Relaxed crystal structures

Cu2NbO3 (P4/nmm), relaxed in r2SCAN:
{"group": "P4/nmm", "origin": 2, "cell": {"a": 3.443, "c": 10.92}, "sites": [["Cu", "2c", 0.25, 0.25, 0.3409], ["Cu", "2c", 0.25, 0.25, 0.5538], ["Nb", "2c", 0.25, 0.25, 0.8762], ["O", "2a", 0.75, 0.25, 0], ["O", "4f", 0.75, 0.25, 0.2204]]}

Cu2NbO3 (P-1), relaxed in r2SCAN:
{"group": "P-1", "cell": {"a": 3.944, "b": 3.751, "c": 10.894, "alpha": 89.67, "beta": 89.81, "gamma": 91.72}, "sites": [["Nb", "2i", 0.0603, 0.2484, 0.127], ["O", "2i", 0.0016, 0.7491, 0.0767], ["O", "2i", 0.5155, 0.2526, 0.1264], ["O", "2i", 0.0081, 0.2407, 0.3008], ["Cu", "2i", 0.2732, 0.4719, 0.4262], ["Cu", "2i", 0.7239, 0.0307, 0.425]]}

Cu2NbO3 (P6/mmm), relaxed in r2SCAN:
{"group": "P6/mmm", "cell": {"a": 5.432, "c": 6.256}, "sites": [["Cu", "1a", 0, 0, 0], ["Cu", "3f", 0.5, 0, 0], ["Nb", "2d", "1/3", "2/3", 0.5], ["O", "6i", 0.5, 0, 0.3028]]}

Cu3Nb2O6 (P6/mmm), no spin, relaxed in r2SCAN:
{"group": "P6/mmm", "cell": {"a": 5.504, "c": 6.15}, "sites": [["Cu", "3f", 0.5, 0, 0], ["Nb", "2d", "1/3", "2/3", 0.5], ["O", "6i", 0.5, 0, 0.3006]]}

Cu2NbO3 (P-1), relaxed in r2SCAN:
{"group": "P-1", "cell": {"a": 3.939, "b": 3.827, "c": 62.921, "alpha": 89.47, "beta": 90.2, "gamma": 89.96}, "sites": [["Cu", "1a", 0, 0, 0], ["Cu", "1e", 0.5, 0.5, 0], ["O", "2i", 0.2328, 0.268, 0.0191], ["Nb", "2i", 0.1843, 0.2578, 0.0494], ["O", "2i", 0.7292, 0.2551, 0.0497], ["O", "2i", 0.2425, 0.7559, 0.0573], ["O", "2i", 0.2511, 0.2526, 0.0842], ["Nb", "2i", 0.3094, 0.7507, 0.0921], ["O", "2i", 0.7645, 0.7534, 0.0918], ["O", "2i", 0.2609, 0.7405, 0.1223], ["Cu", "2i", -0.006, 0.5083, 0.1415], ["Cu", "2i", 0.4939, 0.0082, 0.1415], ["O", "2i", 0.727, 0.276, 0.1605], ["Nb", "2i", 0.6784, 0.2657, 0.1909], ["O", "2i", 0.2233, 0.263, 0.1911], ["O", "2i", 0.7367, 0.7638, 0.1987], ["O", "2i", 0.7454, 0.2605, 0.2256], ["Nb", "2i", 0.8036, 0.7585, 0.2335], ["O", "2i", 0.2588, 0.7613, 0.2332], ["O", "2i", 0.7553, 0.7481, 0.2638], ["Cu", "2i", -0.0115, 0.0152, 0.2829], ["Cu", "2i", 0.4889, 0.5158, 0.2829], ["O", "2i", 0.2218, 0.2832, 0.302], ["Nb", "2i", 0.1731, 0.2727, 0.3323], ["O", "2i", 0.718, 0.27, 0.3325], ["O", "2i", 0.2308, 0.7708, 0.3401], ["O", "2i", 0.2413, 0.2674, 0.367], ["Nb", "2i", 0.2985, 0.7656, 0.3751], ["O", "2i", 0.7541, 0.7678, 0.3747], ["O", "2i", 0.2496, 0.7579, 0.4051], ["Cu", "2i", 0.9918, 0.515, 0.4265], ["Cu", "2i", 0.498, 1.0073, 0.4267], ["Cu", "2i", -0.0137, 0.0191, 0.4514], ["Cu", "2i", 0.5078, 0.4958, 0.4514], ["Cu", "2i", 0.0041, 0.5094, 0.4756], ["Cu", "2i", 0.4928, -0.002, 0.4756], ["Cu", "1b", 0, 0, 0.5], ["Cu", "1h", 0.5, 0.5, 0.5]]}

Cu2NbO3 (P21/m), relaxed in r2SCAN:
{"group": "P2_1/m", "cell": {"a": 3.868, "b": 3.693, "c": 10.778, "beta": 87.58}, "sites": [["Nb", "2e", 0.0285, 0.25, 0.1335], ["O", "2e", -0.0094, 0.75, 0.0775], ["O", "2e", 0.4987, 0.25, 0.1354], ["O", "2e", -0.029, 0.25, 0.311], ["Cu", "2e", 0.5142, 0.25, 0.425], ["Cu", "2e", 0.0021, 0.75, 0.4188]]}

Cu2NbO3 (P1), relaxed in r2SCAN:
{"group": "P1", "cell": {"a": 3.967, "b": 3.838, "c": 62.445, "alpha": 89.99, "beta": 89.68, "gamma": 89.79}, "sites": [["O", "1a", 0.245, 0.25, 0], ["Nb", "1a", 0.1877, 0.2563, 0.0304], ["O", "1a", 0.7372, 0.2589, 0.0306], ["O", "1a", 0.248, 0.7566, 0.0383], ["O", "1a", 0.2569, 0.2561, 0.0653], ["Nb", "1a", 0.3181, 0.7561, 0.0731], ["O", "1a", 0.7659, 0.7557, 0.0725], ["O", "1a", 0.2565, 0.7562, 0.1033], ["Nb", "1a", 0.1949, 0.7566, 0.1336], ["O", "1a", 0.7471, 0.757, 0.1341], ["O", "1a", 0.2557, 0.2565, 0.1414], ["O", "1a", 0.267, 0.7564, 0.1684], ["Nb", "1a", 0.3278, 0.2563, 0.1763], ["O", "1a", 0.7756, 0.2559, 0.1757], ["O", "1a", 0.2662, 0.2566, 0.2065], ["Nb", "1a", 0.2046, 0.2569, 0.2367], ["O", "1a", 0.7568, 0.2574, 0.2373], ["O", "1a", 0.2655, 0.7569, 0.2446], ["O", "1a", 0.2767, 0.2567, 0.2716], ["Nb", "1a", 0.3376, 0.7566, 0.2794], ["O", "1a", 0.7853, 0.7562, 0.2789], ["O", "1a", 0.276, 0.7568, 0.3096], ["Nb", "1a", 0.2144, 0.757, 0.3399], ["O", "1a", 0.7667, 0.7574, 0.3404], ["O", "1a", 0.2753, 0.2569, 0.3477], ["O", "1a", 0.2865, 0.7568, 0.3747], ["Nb", "1a", 0.3474, 0.2567, 0.3826], ["O", "1a", 0.7952, 0.2563, 0.382], ["O", "1a", 0.2857, 0.2568, 0.4128], ["Nb", "1a", 0.2241, 0.2569, 0.443], ["O", "1a", 0.7764, 0.2573, 0.4436], ["O", "1a", 0.285, 0.7568, 0.4509], ["O", "1a", 0.2962, 0.2567, 0.4779], ["Nb", "1a", 0.3571, 0.7566, 0.4857], ["O", "1a", 0.8048, 0.7562, 0.4852], ["O", "1a", 0.2953, 0.7567, 0.516], ["Nb", "1a", 0.2337, 0.7571, 0.5462], ["O", "1a", 0.7859, 0.7576, 0.5468], ["O", "1a", 0.2949, 0.257, 0.554], ["O", "1a", 0.3036, 0.7572, 0.581], ["Nb", "1a", 0.364, 0.2567, 0.5889], ["O", "1a", 0.8144, 0.2587, 0.5887], ["O", "1a", 0.3067, 0.2509, 0.6193], ["Cu", "1a", 0.0507, 0.0285, 0.6394], ["Cu", "1a", 0.5332, 0.4961, 0.6398], ["O", "1a", 0.7858, 0.7712, 0.6577], ["Cu", "1a", 0.0366, 0.5227, 0.6771], ["Cu", "1a", 0.5346, 0.0235, 0.6771], ["O", "1a", 0.2847, 0.2739, 0.6967], ["Cu", "1a", 0.0358, 0.0256, 0.7163], ["Cu", "1a", 0.5304, 0.5207, 0.7164], ["O", "1a", 0.7822, 0.773, 0.735], ["Cu", "1a", 0.0535, 0.5078, 0.7549], ["Cu", "1a", 0.5093, 0.0407, 0.7549], ["Cu", "1a", 0.0332, 0.0275, 0.7804], ["Cu", "1a", 0.5252, 0.5207, 0.7804], ["Cu", "1a", 0.0236, 0.5266, 0.8046], ["Cu", "1a", 0.5307, 0.0215, 0.8046], ["Cu", "1a", 0.025, 0.024, 0.829], ["Cu", "1a", 0.525, 0.524, 0.829], ["Cu", "1a", 0.0265, 0.5213, 0.8534], ["Cu", "1a", 0.5193, 1.0266, 0.8534], ["Cu", "1a", 1.0167, 1.0204, 0.8777], ["Cu", "1a", 0.5248, 0.5274, 0.8777], ["Cu", "1a", 0.9966, 0.5402, 0.9031], ["Cu", "1a", 0.5403, 1.0078, 0.9031], ["O", "1a", 0.2667, 0.2737, 0.9231], ["Cu", "1a", 0.0141, 0.0204, 0.9418], ["Cu", "1a", 0.5177, 0.5245, 0.9418], ["O", "1a", 0.7659, 0.7706, 0.9614], ["Cu", "1a", 0.0177, 0.4957, 0.9794], ["Cu", "1a", 0.5017, 0.0273, 0.9799]]}

Cu2NbO3 (C2/m), relaxed in r2SCAN:
{"group": "C2/m", "cell": {"a": 5.27, "b": 9.21, "c": 6.501, "beta": 111.99}, "sites": [["Nb", "4g", 0, 0.3539, 0], ["Cu", "2a", 0, 0, 0], ["O", "4i", 0.4148, 0, 0.2043], ["O", "8j", 0.3811, 0.3097, 0.1926], ["Cu", "2d", 0.5, 0, 0.5], ["Cu", "4h", 0.5, 0.3022, 0.5]]}

Cu2NbO3 (Pca21), relaxed in r2SCAN:
{"group": "Pca2_1", "cell": {"a": 5.775, "b": 28.415, "c": 5.089}, "sites": [["O", "4a", 0.8719, 0.0025, 0.6433], ["Nb", "4a", 0.0752, 0.9557, 0.8044], ["O", "4a", 0.1392, 0.924, 0.4842], ["O", "4a", 0.8839, 0.915, 0.9765], ["Cu", "4a", 0.9042, 0.8776, 0.2886], ["O", "4a", 0.8751, 0.8381, 0.597], ["O", "4a", 0.1428, 0.8273, 0.083], ["Nb", "4a", 0.0745, 0.7978, 0.7568], ["O", "4a", 0.8793, 0.7479, 0.9148], ["O", "4a", 0.3785, 0.7546, 0.9296], ["Nb", "4a", 0.5654, 0.7084, 0.7462], ["O", "4a", 0.6843, 0.6705, 0.0281], ["O", "4a", 0.3431, 0.6665, 0.6559], ["Cu", "4a", 0.7464, 0.6031, -0.0439], ["Cu", "4a", 0.2552, 0.6162, 0.422], ["Cu", "4a", 0.039, 0.5542, 0.1874], ["Cu", "4a", 0.4631, 0.5536, 0.1885], ["Cu", "4a", 0.7502, 0.5095, 0.9376]]}

Cu2NbO3 (Pc), relaxed in r2SCAN:
{"group": "Pa", "cell": {"a": 5.785, "b": 28.453, "c": 5.086, "beta": 88.65}, "sites": [["O", "2a", 0.9419, 0.0021, 0.6433], ["O", "2a", 0.6951, 0.0029, 0.1442], ["Nb", "2a", 0.1382, 0.9561, 0.8107], ["Nb", "2a", 0.4898, 0.9552, 0.3056], ["O", "2a", 0.216, 0.9245, 0.4926], ["O", "2a", 0.4311, 0.9239, 0.9818], ["O", "2a", 0.9484, 0.9151, 0.982], ["O", "2a", 0.6906, 0.9149, 0.4669], ["Cu", "2a", 0.943, 0.8759, 0.2908], ["Cu", "2a", 0.641, 0.8783, 0.7912], ["O", "2a", 0.8861, 0.8378, 0.6115], ["O", "2a", 0.6343, 0.8367, 0.096], ["O", "2a", 0.1494, 0.8277, 0.0977], ["O", "2a", 0.364, 0.8265, 0.5867], ["Nb", "2a", 0.0886, 0.798, 0.7689], ["Nb", "2a", 0.4401, 0.7966, 0.2621], ["O", "2a", 0.8906, 0.7476, 0.9246], ["O", "2a", 0.6323, 0.7477, 0.4241], ["O", "2a", 0.385, 0.7545, 0.9384], ["O", "2a", 0.1293, 0.7541, 0.4396], ["Nb", "2a", 0.5764, 0.7073, 0.758], ["Nb", "2a", 0.9456, 0.7089, 0.2538], ["O", "2a", 0.6929, 0.6704, 0.0394], ["O", "2a", 0.8243, 0.6703, 0.5363], ["O", "2a", 0.3536, 0.6664, 0.6652], ["O", "2a", 0.1666, 0.6663, 0.1651], ["Cu", "2a", 0.7556, 0.6029, 0.9668], ["Cu", "2a", 0.7633, 0.6028, 0.4661], ["Cu", "2a", 0.2624, 0.6164, 0.4318], ["Cu", "2a", 0.2521, 0.6158, 0.9312], ["Cu", "2a", 0.0481, 0.5541, 0.1953], ["Cu", "2a", 0.4694, 0.554, 0.699], ["Cu", "2a", 0.4712, 0.5535, 0.2007], ["Cu", "2a", 0.046, 0.5535, 0.6959], ["Cu", "2a", 0.7589, 0.5096, 0.9475], ["Cu", "2a", 0.7585, 0.5096, 0.4473]]}

CuNb2O6 (I41/amd), relaxed in r2SCAN:
{"group": "I4_1/amd", "origin": 1, "cell": {"a": 3.856, "c": 30.617}, "sites": [["Cu", "4a", 0, 0, 0], ["Nb", "8e", 0, 0, 0.33], ["O", "8e", 0, 0, 0.0796], ["O", "8e", 0, 0, 0.2684], ["O", "8e", 0, 0, 0.4028]]}

Cu2NbO3 (Pca21), relaxed in r2SCAN:
{"group": "Pca2_1", "cell": {"a": 5.646, "b": 28.498, "c": 5.17}, "sites": [["O", "4a", 0.8828, 0.0044, 0.4663], ["Nb", "4a", 0.0676, 0.9553, 0.6393], ["O", "4a", 0.1479, 0.9221, 0.3204], ["O", "4a", 0.8446, 0.918, 0.7742], ["Cu", "4a", 0.9173, 0.8773, 0.1742], ["O", "4a", 0.8413, 0.8345, 0.5801], ["O", "4a", 0.1481, 0.8309, 0.0335], ["Nb", "4a", 0.0679, 0.7985, 0.7134], ["O", "4a", 0.8854, 0.7476, 0.8792], ["O", "4a", 0.3827, 0.7569, 0.891], ["Nb", "4a", 0.5652, 0.709, 0.7105], ["O", "4a", 0.6869, 0.6714, -0.0088], ["O", "4a", 0.3328, 0.6676, 0.6347], ["Cu", "4a", 0.7472, 0.6041, 0.9286], ["Cu", "4a", 0.2555, 0.6165, 0.4009], ["Cu", "4a", 0.0347, 0.5547, 0.1646], ["Cu", "4a", 0.4677, 0.5543, 0.166], ["Cu", "4a", 0.7501, 0.5081, 0.915]]}

CuNbO3 (P2), no spin, relaxed in r2SCAN:
{"group": "P2", "cell": {"a": 4.001, "b": 3.845, "c": 52.945, "beta": 90.38}, "sites": [["Cu", "2e", 0.2284, 0, 0.3875], ["Cu", "2e", 0.2436, 0.5049, 0.4317], ["Cu", "2e", 0.2477, 0.0032, 0.4773], ["Cu", "2e", 0.252, 0.5036, 0.5227], ["Cu", "2e", 0.2537, 0.5328, 0.612], ["Cu", "2e", 0.2548, 0.0045, 0.5683], ["Nb", "2e", 0.0487, 0.273, 0.2781], ["Nb", "2e", 0.0576, 0.7734, 0.1568], ["Nb", "2e", 0.0664, 0.2735, 0.0356], ["Nb", "2e", 0.0753, 0.7735, 0.9144], ["Nb", "2e", 0.0841, 0.2734, 0.7932], ["Nb", "2e", 0.0909, 0.773, 0.672], ["O", "1a", 0, 0.2735, 0], ["O", "1d", 0.5, 0.2533, 0.5], ["O", "2e", 0.0022, 0.7735, 0.0447], ["O", "2e", 0.0043, 0.7537, 0.5455], ["O", "2e", 0.0066, 0.2734, 0.834], ["O", "2e", 0.0088, 0.7734, 0.8788], ["O", "2e", 0.011, 0.2735, 0.9235], ["O", "2e", 0.0159, 0.7731, 0.7128], ["O", "2e", 0.0177, 0.2734, 0.7575], ["O", "2e", 0.0198, 0.7734, 0.8023], ["O", "2e", 0.0268, 0.2728, 0.681], ["O", "2e", 0.0288, 0.779, 0.6361], ["O", "2e", 0.4637, 0.7711, 0.3279], ["O", "2e", 0.4731, 0.2734, 0.2063], ["O", "2e", 0.482, 0.7735, 0.0851], ["O", "2e", 0.4908, 0.2735, 0.9638], ["O", "2e", 0.4916, 0.273, 0.2787], ["O", "2e", 0.4941, 0.2566, 0.4089], ["O", "2e", 0.4996, 0.7734, 0.8426]]}

Cu2NbO3 (P2/c), relaxed in r2SCAN:
{"group": "P2/c", "cell": {"a": 21.612, "b": 4.65, "c": 5.739, "beta": 96.25}, "sites": [["Cu", "2e", 0, 0.0071, 0.25], ["Cu", "2f", 0.5, 0.6388, 0.25], ["Cu", "4g", 0.3776, 0.1509, 0.7662], ["Cu", "4g", 0.4208, 0.3551, 0.4193], ["Cu", "4g", 0.4603, 0.1297, 0.0861], ["Nb", "4g", 0.1343, 0.2445, 0.5951], ["Nb", "4g", 0.2641, 0.2648, 0.304], ["O", "4g", 0.0594, 0.0386, 0.5223], ["O", "4g", 0.1105, 0.4903, 0.8166], ["O", "4g", 0.1792, 0.0302, 0.3107], ["O", "4g", 0.2206, 0.4687, 0.5826], ["O", "4g", 0.2946, 0.0027, 0.5955], ["O", "4g", 0.3351, 0.484, 0.363]]}
